Relaxed structures: Bi on In2AsP(001)

The contact is strained to fit the semiconductor's face, in one or more orientations, and the learned potential PET-MAD chose the terminations. DFT then relaxed each cell, with the semiconductor's middle held.

A periodic cell with two interfaces (As20Bi28In40P16), relaxed in r2SCAN:
104
Lattice="8.4947 0 0 0 8.4958 0 0.8137 -0.9619 42.9862" pbc="T T T"
As 2.124 0 1.5
As 6.371 0 1.5
As 2.124 4.248 1.5
As 6.371 4.248 1.5
In 2.124 2.124 3.049
In 6.371 2.124 3.049
In 2.124 6.372 3.049
In 6.371 6.372 3.049
P 4.247 2.124 4.501
P 8.495 2.124 4.501
P 4.247 6.372 4.501
P 8.495 6.372 4.501
In 4.247 0 5.954
In 8.495 0 5.954
In 4.247 4.248 5.954
In 8.495 4.248 5.954
As 2.124 0 7.501
As 6.371 0 7.501
As 2.124 4.248 7.501
As 6.371 4.248 7.501
In 6.368 2.129 9.049
In 2.124 2.124 9.051
In 2.125 6.367 9.052
In 6.37 6.373 9.051
P 8.493 2.096 10.501
P 4.248 2.167 10.506
P 8.494 6.339 10.503
P 4.25 6.405 10.509
In 4.258 0.047 11.957
In 8.501 -0.034 11.955
In 8.511 4.211 11.962
In 4.278 4.292 11.974
As 6.377 -0.155 13.512
As 2.127 0.18 13.502
As 6.396 4.115 13.548
As 2.139 4.393 13.529
In 1.857 6.558 15.049
In 6.208 1.953 15.1
In 1.975 2.326 15.142
In 6.314 6.202 15.153
Bi 4.052 1.175 16.864
Bi 8.316 7.469 16.872
Bi 4.09 5.722 17.004
Bi 8.359 2.89 17.09
Bi 4.957 3.349 18.748
Bi 0.761 5.375 18.834
Bi 5.186 7.564 19.165
Bi 1.108 1.116 19.28
Bi 2.657 3.35 20.752
Bi 6.915 5.4 20.788
Bi 7.132 1.328 21.028
Bi 2.812 7.21 20.978
Bi 3.794 1.158 22.697
Bi 8.094 7.511 22.795
Bi 8.197 3.369 23.05
Bi 4.254 5.406 23.221
Bi 1.493 1.177 24.708
Bi 5.713 7.725 24.674
Bi 5.777 2.981 24.767
Bi 1.77 5.472 24.936
Bi 6.64 5.401 26.647
Bi 2.711 3.221 26.762
Bi 2.711 7.633 26.86
Bi 7.25 1.199 27.28
Bi 8.74 3.635 28.428
Bi 8.695 7.208 28.427
Bi 4.452 5.424 28.79
Bi 4.693 1.17 28.889
In 5.106 3.303 30.843
In 5.117 7.529 30.84
In 0.859 -0.25 31.101
In 0.865 2.572 31.085
As 2.995 3.308 32.45
As 3.002 7.514 32.444
As 7.198 3.292 32.454
As 7.195 7.524 32.463
In 2.97 1.163 34.016
In 7.148 1.164 34.025
In 2.928 5.413 34.022
In 7.189 5.406 34.023
P 0.814 1.162 35.485
P 5.061 1.162 35.485
P 0.814 5.41 35.485
P 5.061 5.41 35.485
In 0.814 3.286 36.938
In 5.061 3.286 36.938
In 0.814 7.534 36.938
In 5.061 7.534 36.938
As 2.937 3.286 38.486
As 7.185 3.286 38.486
As 2.937 7.534 38.486
As 7.185 7.534 38.486
In 2.937 1.162 40.034
In 7.185 1.162 40.034
In 2.937 5.41 40.034
In 7.185 5.41 40.034
P 0.814 1.162 41.486
P 5.061 1.162 41.486
P 0.814 5.41 41.486
P 5.061 5.41 41.486
In 0.814 3.286 42.939
In 5.061 3.286 42.939
In 0.814 7.534 42.939
In 5.061 7.534 42.939

A periodic cell with two interfaces (As25Bi38In50P20), relaxed in r2SCAN:
133
Lattice="-8.4947 4.2479 0 -4.2473 -8.4958 0 -0.1119 -5.9395 44.7321" pbc="T T T"
As -10.618 -4.248 1.5
As -6.371 -4.248 1.5
As -2.124 -4.248 1.5
As -6.371 0 1.5
As -2.124 0 1.5
In -6.371 -6.372 3.048
In -10.618 -2.124 3.048
In -6.371 -2.124 3.048
In -2.124 -2.124 3.048
In -6.371 2.124 3.048
P -8.495 -6.372 4.501
P -4.247 -6.372 4.501
P -8.495 -2.124 4.501
P -4.247 -2.124 4.501
P -8.495 2.124 4.501
In -4.247 -8.496 5.954
In -8.495 -4.248 5.954
In -4.247 -4.248 5.954
In -8.495 0 5.954
In -4.247 0 5.954
As -10.618 -4.248 7.501
As -6.371 -4.248 7.501
As -2.124 -4.248 7.501
As -6.371 0 7.501
As -2.124 0 7.501
In -6.377 -6.369 9.037
In -2.134 -2.128 9.041
In -10.615 -6.372 9.057
In -10.594 -2.126 9.053
In -6.387 -2.123 9.062
P -8.481 -6.368 10.511
P -4.245 -6.351 10.466
P -4.251 -2.134 10.498
P -8.509 2.113 10.492
P -8.496 -2.135 10.556
In -4.281 -8.474 11.887
In -4.229 -0.008 11.946
In -8.452 -4.275 12.018
In -4.262 -4.258 11.95
In -8.517 0.017 11.994
As -6.348 -8.527 13.507
As -10.677 -4.321 13.454
As -6.349 0.001 13.495
As -6.31 -4.304 13.599
As -2.181 -4.212 13.567
In -10.442 -2.193 14.947
In -10.713 -6.393 15.13
In -6.334 -2.118 15.105
In -6.302 -6.479 15.191
In -2.216 -2.088 15.211
Bi -4.258 -0.682 16.729
Bi -8.541 -5.4 16.793
Bi -8.56 0.987 16.823
Bi -4.12 -6.962 17.078
Bi -8.482 -2.246 17.064
Bi -4.468 -4.082 18.021
Bi -12.395 -6.699 19.678
Bi -9.129 -6.193 19.659
Bi -8.052 -9.083 19.8
Bi -5.117 -8.129 19.832
Bi -6.387 -4.764 20.331
Bi -2.402 -3.948 20.303
Bi -10.149 -2.661 20.389
Bi -7.216 -1.82 20.521
Bi -4.922 -7.961 23.317
Bi -9.15 -5.822 23.284
Bi -8.274 -9.323 23.383
Bi -12.532 -7.252 23.382
Bi -6.095 -5.102 23.442
Bi -2.858 -3.688 23.425
Bi -10.371 -2.972 23.423
Bi -7.063 -1.599 23.557
Bi -9.3 -6.125 26.339
Bi -5.089 -8.259 26.395
Bi -12.355 -6.874 26.414
Bi -8.091 -9.031 26.454
Bi -5.983 -4.724 26.804
Bi -2.935 -4.028 26.777
Bi -1.762 -6.939 26.958
Bi -7.257 -1.864 27.06
Bi -2.759 -3.7 29.826
Bi -4.048 -11.366 29.938
Bi -9.136 -5.958 29.88
Bi -6.246 -4.921 29.854
Bi -1.843 -7.323 30.001
Bi -7.01 -1.536 30.124
Bi -8.234 -9.379 30.199
Bi -4.808 -7.702 30.641
In -4.389 -10.149 32.644
In -8.64 -5.438 32.745
In -4.374 -5.426 32.696
In -4.341 -2.437 32.732
In -8.572 -2.554 32.872
As -6.495 -10.216 34.21
As -10.773 -5.913 34.221
As -6.498 -5.945 34.219
As -2.213 -5.902 34.187
As -6.448 -1.686 34.193
In -10.727 -8.065 35.765
In -6.492 -8.072 35.758
In -2.263 -8.018 35.774
In -6.485 -3.812 35.784
In -2.204 -3.824 35.785
P -4.359 -12.311 37.231
P -8.607 -8.064 37.231
P -4.359 -8.064 37.231
P -8.607 -3.816 37.231
P -4.359 -3.816 37.231
In -8.607 -10.187 38.684
In -4.359 -10.187 38.684
In -8.607 -5.94 38.684
In -4.359 -5.94 38.684
In -8.607 -1.692 38.684
As -10.73 -10.187 40.231
As -6.483 -10.187 40.231
As -10.73 -5.94 40.231
As -6.483 -5.94 40.231
As -2.236 -5.94 40.231
In -6.483 -12.311 41.78
In -10.73 -8.064 41.78
In -6.483 -8.064 41.78
In -2.236 -8.064 41.78
In -6.483 -3.816 41.78
P -4.359 -12.311 43.232
P -8.607 -8.064 43.232
P -4.359 -8.064 43.232
P -8.607 -3.816 43.232
P -4.359 -3.816 43.232
In -8.607 -10.187 44.685
In -4.359 -10.187 44.685
In -8.607 -5.94 44.685
In -4.359 -5.94 44.685
In -8.607 -1.692 44.685
